Relaxed structures from a DFT study of CoCp2 adsorbed on amorphous Si3N4 with 4.3 NH2 and 4.3 NH per nm²

They can include metastable forms and reference structures, such as a clean host or a free molecule. Learned potentials proposed many of the starting structures, and made any amorphous part.

A slab (C10CoH38N46Si31, net moment 1 μB), relaxed in r2SCAN+rVV10 with the first 39 atoms held:
126
Lattice="10.7284 0 0 0.5929 10.8538 0 0 0 30" pbc="T T F"
H 2.188 4.547 5
H 5.754 2.33 5.18
H 10.494 4.261 5.169
H 3.997 7.335 5.398
H 6.981 8.052 5.417
H 3.483 2.948 5.589
H 6.258 10.457 5.727
H 5.228 4.859 5.786
Si 1.007 4.577 5.898
H 1.956 8.568 6.009
H 10.335 1.802 6.179
N 3.734 6.919 6.282
Si 5.192 1.868 6.478
N 3.711 2.662 6.536
N 8.811 6.255 6.483
H 2.967 10.382 6.474
N 5.474 0.144 6.553
H 8.732 0.884 6.606
H 11.187 8.916 6.608
N 0.959 6.191 6.706
Si 7.428 7.49 6.714
N 8.138 0.096 6.828
Si 4.791 5.75 6.882
Si 2.231 7.385 6.867
N 10.335 8.554 7.019
N 1.193 3.546 7.276
Si 10.277 6.88 7.401
N 3.258 10.443 7.433
Si 10.619 2.415 7.501
N 6.178 6.616 7.522
Si 6.697 0.455 7.707
N 6.376 2.136 7.84
Si 2.889 3.427 7.774
Si 9.291 9.658 7.783
Si 8.696 4.95 7.914
N 7.897 8.588 7.904
N 9.094 3.269 7.985
N 3.942 4.813 8.137
N 2.371 7.853 8.543
Si 2.26 0.794 8.616
N 0.537 1.138 8.562
Si 3.484 9.261 8.629
Si 7.497 3.029 8.839
N 9.805 5.956 8.787
N 7.275 4.741 8.894
N 3.076 2.26 8.995
N 4.978 8.626 8.998
Si 6.637 8.918 9.037
Si 6.423 6.2 9.215
N 7.098 10.531 9.342
N 9.64 10.521 9.318
Si 3.916 5.098 9.823
N 3.425 10.558 9.808
Si 10.522 0.269 9.897
Si 1.962 7.069 10.097
N 7.035 7.591 10.097
N 5.012 6.284 10.248
N 2.289 5.347 10.264
N 7.787 2.459 10.459
Si 10.042 5.74 10.45
Si 8.417 10.343 10.511
Si 3.648 2.448 10.621
N 4.627 3.793 10.598
Si 4.7 7.945 10.613
N 0.967 9.681 10.599
N 10.53 4.112 10.841
N 11.107 7.058 10.751
N 3.033 7.992 11.14
N 4.737 1.27 11.239
N 10.474 1.35 11.274
Si 9.434 2.772 11.282
Si 4.376 10.707 11.263
Si 1.473 4.262 11.399
Si 10.635 8.579 11.409
N 8.956 8.866 11.378
Si 6.443 1.782 11.54
H 5.072 4.021 11.482
N 8.738 6.032 11.52
Si 7.914 7.51 11.543
N 2.217 2.69 11.578
N 5.26 9.278 11.587
Si 2.145 9.368 11.831
N 7.372 0.393 11.9
Si 1.264 1.398 12.231
H 8.523 5.295 12.183
N 2.941 10.831 12.318
H 5.771 9.123 12.45
H 7.8 10.674 12.716
N 6.18 2.876 12.829
N 8.992 3.202 12.909
N 1.641 5 12.945
N 0.856 8.82 12.862
H 1.407 5.979 13.018
N 7.02 7.629 13.029
H 6.918 3.447 13.209
H 6.327 6.907 13.193
H 8.575 2.438 13.433
H 5.377 2.765 13.425
H 9.819 3.485 13.426
H 0.919 8.193 13.65
N 0.775 1.842 13.829
H 1.328 4.484 13.756
H 9.834 6.292 13.912
H 7.609 7.695 13.853
H 9.274 9.632 13.879
H 10.702 1.336 14.185
H 1.521 1.768 14.511
C 9.813 6.312 14.994
C 9.232 9.661 14.958
H 7.064 9.379 15.44
H 7.673 5.86 15.458
H 1.24 6.683 15.53
H 0.66 10.008 15.453
C 8.675 6.063 15.805
C 8.077 9.541 15.777
C 10.376 9.88 15.805
C 10.954 6.504 15.852
Co 9.497 7.999 16.157
C 8.527 9.537 17.124
C 9.941 9.805 17.139
C 9.078 6.245 17.153
C 10.5 6.465 17.182
H 8.438 6.179 18.02
H 7.906 9.406 17.998
H 10.559 9.875 18.021
H 0.368 6.619 18.067

A slab (C10CoH38N46Si31, net moment 1 μB), relaxed in r2SCAN+rVV10 with the first 39 atoms held:
126
Lattice="10.7284 0 0 0.5929 10.8538 0 0 0 30" pbc="T T F"
H 2.188 4.547 5
H 5.754 2.33 5.18
H 10.494 4.261 5.169
H 3.997 7.335 5.398
H 6.981 8.052 5.417
H 3.483 2.948 5.589
H 6.258 10.457 5.727
H 5.228 4.859 5.786
Si 1.007 4.577 5.898
H 1.956 8.568 6.009
H 10.335 1.802 6.179
N 3.734 6.919 6.282
Si 5.192 1.868 6.478
N 3.711 2.662 6.536
N 8.811 6.255 6.483
H 2.967 10.382 6.474
N 5.474 0.144 6.553
H 8.732 0.884 6.606
H 11.187 8.916 6.608
N 0.959 6.191 6.706
Si 7.428 7.49 6.714
N 8.138 0.096 6.828
Si 4.791 5.75 6.882
Si 2.231 7.385 6.867
N 10.335 8.554 7.019
N 1.193 3.546 7.276
Si 10.277 6.88 7.401
N 3.258 10.443 7.433
Si 10.619 2.415 7.501
N 6.178 6.616 7.522
Si 6.697 0.455 7.707
N 6.376 2.136 7.84
Si 2.889 3.427 7.774
Si 9.291 9.658 7.783
Si 8.696 4.95 7.914
N 7.897 8.588 7.904
N 9.094 3.269 7.985
N 3.942 4.813 8.137
N 2.371 7.853 8.543
Si 2.263 0.795 8.616
N 0.541 1.14 8.562
Si 3.485 9.26 8.629
Si 7.495 3.03 8.839
N 9.799 5.964 8.788
N 7.275 4.742 8.894
N 3.079 2.261 8.997
N 4.981 8.626 8.993
Si 6.639 8.92 9.039
Si 6.424 6.201 9.218
N 7.103 10.532 9.344
N 9.645 10.525 9.312
Si 3.916 5.096 9.822
N 3.427 10.559 9.808
Si 10.523 0.271 9.896
Si 1.965 7.067 10.097
N 7.024 7.596 10.111
N 5.01 6.281 10.246
N 2.291 5.343 10.268
Si 10.036 5.745 10.45
N 7.785 2.46 10.46
Si 8.428 10.337 10.509
Si 3.653 2.446 10.623
N 4.631 3.792 10.601
Si 4.712 7.945 10.611
N 0.964 9.686 10.608
N 10.524 4.111 10.816
N 0.386 7.052 10.761
N 3.038 7.998 11.127
N 4.742 1.268 11.241
N 10.475 1.357 11.27
Si 9.431 2.776 11.273
Si 4.381 10.705 11.262
Si 1.458 4.253 11.386
Si 10.644 8.574 11.422
N 8.969 8.862 11.363
Si 6.45 1.772 11.545
H 5.075 4.037 11.478
N 8.731 6.031 11.519
N 2.22 2.688 11.579
Si 7.92 7.516 11.553
N 5.255 9.277 11.591
Si 2.149 9.369 11.826
N 7.384 0.385 11.897
Si 1.265 1.393 12.226
H 8.573 5.323 12.228
N 2.947 10.831 12.318
H 5.825 9.136 12.42
H 7.859 10.67 12.723
N 6.198 2.829 12.865
N 9.005 3.221 12.9
N 0.875 8.805 12.873
N 1.581 4.945 12.954
N 7.057 7.688 13.042
H 1.241 5.881 13.112
H 6.867 3.514 13.176
H 3.409 6.748 13.267
H 6.304 7.053 13.283
H 8.541 2.491 13.429
H 5.324 2.824 13.363
H 9.842 3.477 13.414
H 1.021 8.123 13.604
H 1.407 4.345 13.749
N 0.778 1.8 13.84
H 7.633 7.831 13.861
H 10.675 1.305 14.14
C 3.918 6.929 14.199
H 3.909 9.158 14.382
H 1.508 1.611 14.516
C 4.166 8.195 14.805
H 4.236 4.876 14.992
H 10.997 6.615 15.033
C 4.347 5.942 15.12
C 0.83 6.864 15.921
H 0.947 9.091 15.862
C 4.888 7.986 16.031
Co 2.953 7.127 16.076
C 4.982 6.599 16.237
C 1.191 8.166 16.364
H 1.391 4.865 16.734
H 5.223 8.758 16.708
C 1.427 5.942 16.816
H 5.416 6.107 17.094
C 1.879 8.048 17.622
C 2.032 6.677 17.896
H 2.259 8.867 18.212
H 2.547 6.245 18.741

A slab (C10CoH38N46Si31, net moment 1 μB), relaxed in r2SCAN+rVV10 with the first 39 atoms held:
126
Lattice="10.7284 0 0 0.5929 10.8538 0 0 0 30" pbc="T T F"
H 2.188 4.547 5
H 5.754 2.33 5.18
H 10.494 4.261 5.169
H 3.997 7.335 5.398
H 6.981 8.052 5.417
H 3.483 2.948 5.589
H 6.258 10.457 5.727
H 5.228 4.859 5.786
Si 1.007 4.577 5.898
H 1.956 8.568 6.009
H 10.335 1.802 6.179
N 3.734 6.919 6.282
Si 5.192 1.868 6.478
N 3.711 2.662 6.536
N 8.811 6.255 6.483
H 2.967 10.382 6.474
N 5.474 0.144 6.553
H 8.732 0.884 6.606
H 11.187 8.916 6.608
N 0.959 6.191 6.706
Si 7.428 7.49 6.714
N 8.138 0.096 6.828
Si 4.791 5.75 6.882
Si 2.231 7.385 6.867
N 10.335 8.554 7.019
N 1.193 3.546 7.276
Si 10.277 6.88 7.401
N 3.258 10.443 7.433
Si 10.619 2.415 7.501
N 6.178 6.616 7.522
Si 6.697 0.455 7.707
N 6.376 2.136 7.84
Si 2.889 3.427 7.774
Si 9.291 9.658 7.783
Si 8.696 4.95 7.914
N 7.897 8.588 7.904
N 9.094 3.269 7.985
N 3.942 4.813 8.137
N 2.371 7.853 8.543
Si 2.264 0.796 8.617
N 0.543 1.139 8.562
Si 3.485 9.262 8.631
Si 7.498 3.027 8.84
N 9.793 5.973 8.783
N 7.278 4.741 8.9
N 3.081 2.263 8.999
N 4.981 8.628 8.992
Si 6.639 8.921 9.039
Si 6.423 6.2 9.216
N 7.107 10.532 9.345
N 9.652 10.525 9.313
Si 3.924 5.087 9.826
N 3.427 10.56 9.81
Si 10.533 0.272 9.904
Si 1.968 7.061 10.098
N 7.021 7.596 10.11
N 5.01 6.28 10.244
N 2.303 5.336 10.295
Si 10.028 5.747 10.438
N 7.794 2.451 10.459
Si 8.434 10.334 10.507
Si 3.658 2.447 10.626
N 4.645 3.786 10.601
Si 4.715 7.944 10.608
N 0.962 9.679 10.614
N 10.507 4.107 10.768
N 0.386 7.043 10.759
N 3.039 7.994 11.123
N 4.743 1.265 11.248
N 10.503 1.358 11.277
Si 9.447 2.76 11.268
Si 4.379 10.702 11.269
Si 1.421 4.229 11.365
Si 10.645 8.566 11.424
N 8.971 8.856 11.361
Si 6.46 1.764 11.543
H 5.106 4.007 11.48
N 8.743 6.039 11.528
N 2.223 2.702 11.58
Si 7.917 7.517 11.552
N 5.258 9.273 11.591
Si 2.148 9.36 11.827
N 7.392 0.378 11.898
H 8.494 5.3 12.174
Si 1.303 1.393 12.275
N 2.946 10.812 12.323
H 5.81 9.13 12.431
H 7.874 10.661 12.725
N 6.214 2.871 12.829
N 9.07 3.228 12.904
N 0.879 8.784 12.878
N 1.243 4.816 12.992
N 7.047 7.674 13.038
H 0.929 5.777 13.056
H 3.349 6.667 13.114
H 7.007 3.365 13.214
H 9.839 3.77 13.291
H 6.297 7.025 13.251
H 8.855 2.459 13.528
H 5.493 2.654 13.501
H 2.037 4.7 13.609
H 1.022 8.087 13.596
N 1.013 1.695 13.937
H 7.628 7.77 13.861
C 3.916 6.729 14.03
H 0.47 2.497 14.214
H 0.77 0.882 14.486
H 4.42 4.609 14.494
H 3.827 8.91 14.515
C 4.471 5.654 14.765
C 4.156 7.915 14.785
H 0.359 6.305 15.12
C 5.168 6.19 15.909
C 4.993 7.586 15.905
C 0.997 6.365 15.988
Co 3.116 6.619 15.995
H 1.618 4.247 16.3
H 1.117 8.556 16.401
C 1.661 5.282 16.609
H 5.699 5.613 16.651
C 1.405 7.549 16.666
H 5.353 8.278 16.651
C 2.376 5.785 17.756
C 2.196 7.178 17.805
H 2.966 5.192 18.438
H 2.636 7.859 18.517

A slab (C10CoH38N46Si31, net moment 1 μB), relaxed in r2SCAN+rVV10 with the first 39 atoms held:
126
Lattice="10.7284 0 0 0.5929 10.8538 0 0 0 30" pbc="T T F"
H 2.188 4.547 5
H 5.754 2.33 5.18
H 10.494 4.261 5.169
H 3.997 7.335 5.398
H 6.981 8.052 5.417
H 3.483 2.948 5.589
H 6.258 10.457 5.727
H 5.228 4.859 5.786
Si 1.007 4.577 5.898
H 1.956 8.568 6.009
H 10.335 1.802 6.179
N 3.734 6.919 6.282
Si 5.192 1.868 6.478
N 3.711 2.662 6.536
N 8.811 6.255 6.483
H 2.967 10.382 6.474
N 5.474 0.144 6.553
H 8.732 0.884 6.606
H 11.187 8.916 6.608
N 0.959 6.191 6.706
Si 7.428 7.49 6.714
N 8.138 0.096 6.828
Si 4.791 5.75 6.882
Si 2.231 7.385 6.867
N 10.335 8.554 7.019
N 1.193 3.546 7.276
Si 10.277 6.88 7.401
N 3.258 10.443 7.433
Si 10.619 2.415 7.501
N 6.178 6.616 7.522
Si 6.697 0.455 7.707
N 6.376 2.136 7.84
Si 2.889 3.427 7.774
Si 9.291 9.658 7.783
Si 8.696 4.95 7.914
N 7.897 8.588 7.904
N 9.094 3.269 7.985
N 3.942 4.813 8.137
N 2.371 7.853 8.543
Si 2.263 0.795 8.616
N 0.541 1.139 8.562
Si 3.486 9.26 8.629
Si 7.495 3.03 8.839
N 9.8 5.964 8.788
N 7.275 4.742 8.893
N 3.079 2.262 8.998
N 4.981 8.625 8.993
Si 6.639 8.92 9.039
Si 6.424 6.201 9.218
N 7.104 10.532 9.344
N 9.645 10.525 9.312
Si 3.917 5.096 9.822
N 3.427 10.559 9.808
Si 10.524 0.27 9.896
Si 1.965 7.067 10.098
N 7.024 7.596 10.111
N 5.01 6.281 10.246
N 2.292 5.343 10.268
Si 10.037 5.745 10.45
N 7.785 2.46 10.46
Si 8.428 10.337 10.508
Si 3.653 2.446 10.623
N 4.631 3.792 10.601
Si 4.712 7.944 10.611
N 0.965 9.685 10.609
N 10.525 4.11 10.815
N 0.386 7.051 10.762
N 3.038 7.997 11.128
N 4.742 1.268 11.24
N 10.476 1.356 11.269
Si 9.431 2.776 11.273
Si 4.381 10.705 11.261
Si 1.458 4.253 11.386
Si 10.644 8.574 11.424
N 8.97 8.861 11.363
Si 6.451 1.772 11.545
H 5.078 4.037 11.477
N 8.731 6.03 11.518
N 2.22 2.689 11.58
Si 7.921 7.515 11.553
N 5.257 9.277 11.589
Si 2.15 9.368 11.828
N 7.385 0.385 11.897
Si 1.265 1.392 12.226
H 8.574 5.323 12.228
N 2.948 10.831 12.317
H 5.826 9.136 12.419
H 7.859 10.67 12.723
N 6.197 2.829 12.864
N 9.005 3.219 12.9
N 0.876 8.805 12.875
N 1.579 4.947 12.954
N 7.06 7.689 13.042
H 1.227 5.879 13.109
H 6.867 3.512 13.178
H 3.433 6.676 13.274
H 6.308 7.054 13.286
H 8.543 2.488 13.428
H 5.323 2.822 13.361
H 9.843 3.474 13.414
H 1.021 8.124 13.607
H 1.409 4.345 13.748
N 0.778 1.798 13.84
H 7.636 7.838 13.86
H 10.674 1.303 14.138
C 3.963 6.894 14.187
H 3.904 9.126 14.318
H 1.507 1.605 14.517
C 4.194 8.18 14.755
H 4.354 4.87 15.023
C 4.44 5.942 15.122
H 11.066 6.631 15.083
H 1.042 9.088 15.946
C 0.917 6.86 15.964
C 4.95 8.02 15.968
Co 3.041 7.116 16.081
C 5.09 6.641 16.203
C 1.292 8.153 16.425
H 5.283 8.816 16.615
H 1.488 4.846 16.725
C 1.527 5.92 16.829
H 5.559 6.182 17.06
C 2.003 8.009 17.666
C 2.159 6.632 17.909
H 2.398 8.815 18.264
H 2.689 6.183 18.734
